Relaxed structures from a DFT study of gaseous MoHF; name: fluorohydridomolybdenum

They can include metastable forms and fragments. An ion may have rearranged or come apart. Learned potentials proposed many of the starting structures.

The neutral form of MoHF (1 F, 1 H and 1 Mo atoms, quintet), relaxed in ωB97X-D3(BJ):
3
pbc="F F F"
Mo -0.406 0.322 -0.339
H -0.691 -1.364 -0.188
F 1.096 1.041 0.527

The cation of MoHF (1 F, 1 H and 1 Mo atoms, charge +1, quartet), relaxed in ωB97X-D3(BJ):
3
pbc="F F F"
Mo -0.435 0.34 -0.256
H -0.652 -1.312 -0.209
F 1.086 0.972 0.465

The anion of MoHF (1 F, 1 H and 1 Mo atoms, charge -1, sextet), relaxed in ωB97X-D3(BJ):
3
pbc="F F F"
Mo -0.045 -0.048 -0.021
H -1.252 -1.341 -0.591
F 1.296 1.389 0.612
